Relaxed structures from a DFT study of the reaction CH3CO* → CH2CO* + H* on Ir(111) precovered with 15.5 Zn per nm²

They can include metastable forms and reference structures, such as a clean host or a free molecule. Learned potentials proposed many of the starting structures, and made any amorphous part.

A slab (Ir96Zn16), relaxed in rev-vdW-DF2 with the first 64 atoms held:
112
Lattice="10.9144 0 0 -5.4572 9.4522 0 0 0 30" pbc="T T F"
Ir 1.364 0.788 6
Ir 4.093 0.788 6
Ir 6.822 0.788 6
Ir 9.55 0.788 6
Ir 0 3.151 6
Ir 2.729 3.151 6
Ir 5.457 3.151 6
Ir 8.186 3.151 6
Ir -1.364 5.514 6
Ir 1.364 5.514 6
Ir 4.093 5.514 6
Ir 6.822 5.514 6
Ir -2.729 7.877 6
Ir 0 7.877 6
Ir 2.729 7.877 6
Ir 5.457 7.877 6
Ir 0 0 8.228
Ir 2.729 0 8.228
Ir 5.457 0 8.228
Ir 8.186 0 8.228
Ir -1.364 2.363 8.228
Ir 1.364 2.363 8.228
Ir 4.093 2.363 8.228
Ir 6.822 2.363 8.228
Ir -2.729 4.726 8.228
Ir 0 4.726 8.228
Ir 2.729 4.726 8.228
Ir 5.457 4.726 8.228
Ir -4.093 7.089 8.228
Ir -1.364 7.089 8.228
Ir 1.364 7.089 8.228
Ir 4.093 7.089 8.228
Ir 0 1.575 10.456
Ir 2.729 1.575 10.456
Ir 5.457 1.575 10.456
Ir 8.186 1.575 10.456
Ir -1.364 3.938 10.456
Ir 1.364 3.938 10.456
Ir 4.093 3.938 10.456
Ir 6.822 3.938 10.456
Ir -2.729 6.301 10.456
Ir 0 6.301 10.456
Ir 2.729 6.301 10.456
Ir 5.457 6.301 10.456
Ir -4.093 8.665 10.456
Ir -1.364 8.665 10.456
Ir 1.364 8.665 10.456
Ir 4.093 8.665 10.456
Ir 1.364 0.788 12.684
Ir 4.093 0.788 12.684
Ir 6.822 0.788 12.684
Ir 9.55 0.788 12.684
Ir 0 3.151 12.684
Ir 2.729 3.151 12.684
Ir 5.457 3.151 12.684
Ir 8.186 3.151 12.684
Ir -1.364 5.514 12.684
Ir 1.364 5.514 12.684
Ir 4.093 5.514 12.684
Ir 6.822 5.514 12.684
Ir -2.729 7.877 12.684
Ir 0 7.877 12.684
Ir 2.729 7.877 12.684
Ir 5.457 7.877 12.684
Ir -1.361 2.361 14.898
Ir 1.368 2.361 14.898
Ir 4.097 2.361 14.898
Ir 6.825 2.361 14.898
Ir -2.725 4.724 14.898
Ir 0.004 4.724 14.898
Ir 2.732 4.724 14.898
Ir 5.461 4.724 14.898
Ir -4.089 7.087 14.898
Ir -1.361 7.087 14.898
Ir 1.368 7.087 14.898
Ir 4.097 7.087 14.898
Ir -5.454 9.45 14.898
Ir -2.725 9.45 14.898
Ir 0.004 9.45 14.898
Ir 2.732 9.45 14.898
Ir 0.011 1.569 17.123
Ir 2.739 1.569 17.123
Ir 5.468 1.569 17.123
Ir 8.197 1.569 17.123
Ir -1.354 3.932 17.123
Ir 1.375 3.932 17.123
Ir 4.104 3.932 17.123
Ir 6.832 3.932 17.123
Ir -2.718 6.295 17.123
Ir 0.011 6.295 17.123
Ir 2.739 6.295 17.123
Ir 5.468 6.295 17.123
Ir -4.082 8.658 17.123
Ir -1.354 8.658 17.123
Ir 1.375 8.658 17.123
Ir 4.104 8.658 17.123
Zn 1.376 0.781 19.312
Zn 4.105 0.781 19.312
Zn 6.833 0.781 19.312
Zn 9.562 0.781 19.312
Zn 0.012 3.144 19.312
Zn 2.74 3.145 19.312
Zn 5.469 3.144 19.312
Zn 8.197 3.144 19.312
Zn -1.352 5.507 19.312
Zn 1.376 5.506 19.312
Zn 4.104 5.507 19.312
Zn 6.833 5.507 19.312
Zn -2.717 7.87 19.312
Zn 0.012 7.87 19.312
Zn 2.74 7.87 19.312
Zn 5.469 7.87 19.312
